Relaxed structures from a DFT study of SF6 adsorbed on TiN(111), with a full layer of O in the places of the next N, and H on one O in three

They can include metastable forms and reference structures, such as a clean host or a free molecule. Learned potentials proposed many of the starting structures, and made any amorphous part.

A slab (F6H4N36O24STi48), relaxed in vdW-DF2 with the first 48 atoms held:
119
Lattice="10.6041 0 0 -5.3021 9.1834 0 0 0 31.7688" pbc="T T F"
O 1.768 0 5.124
O 7.069 0 5.124
O -0.883 1.531 5.124
O 4.418 1.531 5.124
O 1.768 3.061 5.124
O 7.069 3.061 5.124
O -0.883 4.592 5.124
O 4.418 4.592 5.124
O -3.535 6.122 5.124
O 1.768 6.122 5.124
O -0.883 7.653 5.124
O 4.418 7.653 5.124
Ti 3.534 0 6.098
Ti 8.837 0 6.098
Ti 0.883 1.531 6.098
Ti 6.186 1.531 6.098
Ti -1.768 3.061 6.098
Ti 3.534 3.061 6.098
Ti 0.883 4.592 6.098
Ti 6.186 4.592 6.098
Ti -1.768 6.122 6.098
Ti 3.534 6.122 6.098
Ti -4.418 7.653 6.098
Ti 0.883 7.653 6.098
N 0 0 7.348
N 5.302 0 7.348
N 2.651 1.531 7.348
N 7.953 1.531 7.348
N 0 3.061 7.348
N 5.302 3.061 7.348
N -2.651 4.592 7.348
N 2.651 4.592 7.348
N 0 6.122 7.348
N 5.302 6.122 7.348
N -2.651 7.653 7.348
N 2.651 7.653 7.348
Ti 1.768 0 8.597
Ti 7.069 0 8.597
Ti -0.883 1.531 8.597
Ti 4.418 1.531 8.597
Ti 1.768 3.061 8.597
Ti 7.069 3.061 8.597
Ti -0.883 4.592 8.597
Ti 4.418 4.592 8.597
Ti -3.535 6.122 8.597
Ti 1.768 6.122 8.597
Ti -0.883 7.653 8.597
Ti 4.418 7.653 8.597
N 8.835 0 9.845
N 0.885 1.534 9.846
N -1.761 3.063 9.85
N 3.531 6.127 9.849
N -4.417 7.652 9.846
N -1.768 9.178 9.848
N 6.184 1.533 9.852
N 3.538 3.063 9.852
N 0.884 4.593 9.851
N 6.186 4.589 9.851
N -1.766 6.123 9.852
N 0.883 7.653 9.852
Ti 0 0 11.07
Ti 5.295 0.004 11.102
Ti 2.658 1.529 11.093
Ti 7.952 1.534 11.092
Ti 0.015 3.062 11.11
Ti 5.304 3.064 11.103
Ti 2.656 4.596 11.1
Ti 7.954 4.585 11.099
Ti 0.001 6.122 11.099
Ti 5.299 6.118 11.091
Ti -2.657 7.645 11.108
Ti 2.648 7.667 11.111
N 1.771 0.001 12.346
N -0.884 1.532 12.345
N 4.418 7.652 12.346
N 4.421 1.536 12.363
N 1.757 3.066 12.351
N 7.064 3.062 12.364
N -0.883 4.593 12.366
N 4.424 4.587 12.364
N -3.526 6.13 12.35
N 1.767 6.121 12.366
N -0.883 7.654 12.366
N 1.772 9.173 12.352
Ti 3.564 0.023 13.634
Ti 8.86 0.029 13.599
Ti 0.896 1.507 13.591
Ti 6.242 1.464 13.57
Ti 3.449 3.053 13.569
Ti 8.812 3.082 13.628
Ti 0.885 4.609 13.646
Ti 6.224 4.683 13.58
Ti -1.75 6.128 13.636
Ti 3.542 6.097 13.625
Ti 0.882 7.651 13.636
Ti 6.158 7.668 13.589
O 0 -0.001 14.588
O 5.301 0.001 14.586
O 2.644 1.518 14.581
O 7.967 1.53 14.58
O -0.004 3.04 14.629
O 2.652 4.59 14.583
O 7.95 4.59 14.584
O 0 6.12 14.591
O 5.297 6.132 14.581
O -2.667 7.665 14.629
O 2.672 7.659 14.63
O 5.303 3.062 14.716
H 5.3 3.058 15.687
H -0.025 2.637 16.085
H 3.034 7.831 16.087
H -2.998 7.879 16.082
F -0.039 2.312 17.03
F 3.327 7.973 17.033
F -3.266 8.055 17.031
S -5.292 9.176 17.934
F 9.431 0.649 18.761
F 1.17 0.693 18.758
F 5.337 7.824 18.764

A slab (F6H4N36O24STi48), relaxed in rev-vdW-DF2 with the first 48 atoms held:
119
Lattice="10.362 0 0 -5.181 8.9737 0 0 0 31.0434" pbc="T T F"
O 1.727 0 5.007
O 6.908 0 5.007
O -0.863 1.496 5.007
O 4.317 1.496 5.007
O 1.727 2.991 5.007
O 6.908 2.991 5.007
O -0.863 4.487 5.007
O 4.317 4.487 5.007
O -3.454 5.982 5.007
O 1.727 5.982 5.007
O -0.863 7.479 5.007
O 4.317 7.479 5.007
Ti 3.454 0 5.958
Ti 8.635 0 5.958
Ti 0.863 1.496 5.958
Ti 6.045 1.496 5.958
Ti -1.727 2.991 5.958
Ti 3.454 2.991 5.958
Ti 0.863 4.487 5.958
Ti 6.045 4.487 5.958
Ti -1.727 5.982 5.958
Ti 3.454 5.982 5.958
Ti -4.317 7.479 5.958
Ti 0.863 7.479 5.958
N 0 0 7.18
N 5.181 0 7.18
N 2.591 1.496 7.18
N 7.772 1.496 7.18
N 0 2.991 7.18
N 5.181 2.991 7.18
N -2.591 4.487 7.18
N 2.591 4.487 7.18
N 0 5.982 7.18
N 5.181 5.982 7.18
N -2.591 7.479 7.18
N 2.591 7.479 7.18
Ti 1.727 0 8.401
Ti 6.908 0 8.401
Ti -0.863 1.496 8.401
Ti 4.317 1.496 8.401
Ti 1.727 2.991 8.401
Ti 6.908 2.991 8.401
Ti -0.863 4.487 8.401
Ti 4.317 4.487 8.401
Ti -3.454 5.982 8.401
Ti 1.727 5.982 8.401
Ti -0.863 7.479 8.401
Ti 4.317 7.479 8.401
N 0.869 1.495 9.632
N 6.037 1.498 9.632
N -1.72 2.989 9.632
N 3.46 2.987 9.632
N 0.87 4.466 9.615
N 6.053 4.501 9.609
N -1.726 5.99 9.627
N 3.45 5.988 9.633
N -4.312 7.484 9.628
N 0.86 7.483 9.631
N -1.73 8.971 9.622
N 3.433 8.969 9.615
Ti 10.313 -0.001 10.811
Ti 5.21 3.039 10.831
Ti -2.584 4.497 10.845
Ti 0.022 5.941 10.809
Ti 5.187 5.992 10.841
Ti 5.134 0.008 10.889
Ti 2.622 1.462 10.892
Ti 7.756 1.486 10.855
Ti 0.021 2.98 10.88
Ti 2.59 4.467 10.855
Ti -2.567 7.516 10.911
Ti 2.568 7.491 10.879
N 4.344 1.54 12.039
N -0.852 7.444 12.042
N -3.491 8.967 12.043
N -0.857 1.501 12.09
N 1.719 2.983 12.084
N 6.892 2.999 12.081
N -0.852 4.484 12.082
N 4.332 4.478 12.082
N -3.447 5.995 12.067
N 1.732 5.992 12.081
N 4.308 7.487 12.084
N 1.73 8.967 12.082
Ti 0.935 1.406 13.232
Ti 6.028 1.442 13.215
Ti 3.413 2.951 13.22
Ti -1.681 5.988 13.226
Ti -4.334 7.52 13.231
Ti 0.763 7.494 13.217
Ti 8.684 0.082 13.319
Ti 8.55 3.004 13.274
Ti 0.916 4.565 13.285
Ti 6.097 4.573 13.3
Ti 3.507 5.922 13.283
O 7.759 1.496 14.267
O -2.583 4.506 14.273
O 2.598 4.48 14.263
O 0.003 5.982 14.307
O 5.195 5.997 14.275
O -5.176 8.966 14.282
O 2.581 1.47 14.4
O 0.001 2.99 14.391
O 5.191 3.008 14.377
O 2.58 7.477 14.375
O -0.016 8.955 14.4
O -2.594 7.477 14.471
H 5.106 2.864 15.349
H -2.834 7.057 15.325
Ti 3.66 0.335 15.377
H -0.016 2.986 15.366
H 2.44 7.417 15.354
F 4.372 1.627 16.451
F 1.021 4.885 16.787
F -1.979 8.266 16.801
S 0.14 6.196 16.939
F 1.682 7.099 16.886
F -1.212 5.221 17.064
F 0.206 6.314 18.514

A slab (F6H4N36O24STi48), relaxed in vdW-DF2 with the first 48 atoms held:
119
Lattice="10.6041 0 0 -5.3021 9.1834 0 0 0 31.7688" pbc="T T F"
O 1.768 0 5.124
O 7.069 0 5.124
O -0.883 1.531 5.124
O 4.418 1.531 5.124
O 1.768 3.061 5.124
O 7.069 3.061 5.124
O -0.883 4.592 5.124
O 4.418 4.592 5.124
O -3.535 6.122 5.124
O 1.768 6.122 5.124
O -0.883 7.653 5.124
O 4.418 7.653 5.124
Ti 3.534 0 6.098
Ti 8.837 0 6.098
Ti 0.883 1.531 6.098
Ti 6.186 1.531 6.098
Ti -1.768 3.061 6.098
Ti 3.534 3.061 6.098
Ti 0.883 4.592 6.098
Ti 6.186 4.592 6.098
Ti -1.768 6.122 6.098
Ti 3.534 6.122 6.098
Ti -4.418 7.653 6.098
Ti 0.883 7.653 6.098
N 0 0 7.348
N 5.302 0 7.348
N 2.651 1.531 7.348
N 7.953 1.531 7.348
N 0 3.061 7.348
N 5.302 3.061 7.348
N -2.651 4.592 7.348
N 2.651 4.592 7.348
N 0 6.122 7.348
N 5.302 6.122 7.348
N -2.651 7.653 7.348
N 2.651 7.653 7.348
Ti 1.768 0 8.597
Ti 7.069 0 8.597
Ti -0.883 1.531 8.597
Ti 4.418 1.531 8.597
Ti 1.768 3.061 8.597
Ti 7.069 3.061 8.597
Ti -0.883 4.592 8.597
Ti 4.418 4.592 8.597
Ti -3.535 6.122 8.597
Ti 1.768 6.122 8.597
Ti -0.883 7.653 8.597
Ti 4.418 7.653 8.597
N 0.89 4.567 9.839
N 6.195 4.607 9.83
N -1.765 6.13 9.848
N -4.413 7.66 9.85
N -1.772 9.179 9.845
N 3.511 9.177 9.839
N 0.888 1.529 9.856
N 6.177 1.534 9.855
N -1.759 3.057 9.858
N 3.541 3.056 9.855
N 3.529 6.128 9.858
N 0.879 7.656 9.855
Ti 7.927 1.517 11.097
Ti 0.029 3.04 11.143
Ti 5.339 3.122 11.085
Ti -2.64 4.605 11.088
Ti 2.652 4.562 11.102
Ti 0.024 6.07 11.051
Ti 5.309 6.137 11.082
Ti 2.616 7.667 11.142
Ti 5.243 9.179 11.055
Ti 5.239 0.01 11.151
Ti 2.692 1.485 11.155
Ti -2.621 7.7 11.183
N 4.455 1.594 12.308
N -3.53 6.133 12.345
N -0.863 7.606 12.312
N -3.588 9.178 12.313
N -0.877 1.532 12.375
N 1.761 3.049 12.37
N 7.059 3.071 12.36
N -0.87 4.588 12.362
N 4.433 4.587 12.363
N 1.769 6.129 12.364
N 4.407 7.663 12.365
N 1.768 9.178 12.364
Ti 6.165 1.464 13.519
Ti 3.483 3.002 13.534
Ti -1.72 6.133 13.533
Ti -4.43 7.697 13.537
Ti 0.764 7.681 13.526
Ti 0.988 1.429 13.55
Ti 8.742 3.077 13.585
Ti 0.941 4.692 13.611
Ti 6.246 4.693 13.618
Ti 3.598 6.052 13.596
Ti 8.908 0.101 13.652
O 7.942 1.53 14.572
O -2.644 4.61 14.578
O 2.659 4.584 14.566
O -0.001 6.122 14.618
O 5.316 6.134 14.582
O -5.296 9.172 14.597
O 2.657 1.479 14.73
O 0.004 3.063 14.706
O 5.319 3.085 14.691
O 2.642 7.658 14.69
O -0.028 9.175 14.723
O -2.667 7.641 14.796
Ti 3.769 0.343 15.744
H 5.262 2.986 15.662
H -0.022 3.063 15.678
H -2.894 7.232 15.654
H 2.513 7.614 15.663
F 4.458 1.658 16.834
F 1.153 4.993 17.145
F -1.918 8.384 17.152
S 0.13 6.229 17.336
F 1.581 7.316 17.255
F -1.151 5.091 17.45
F 0.203 6.325 18.938
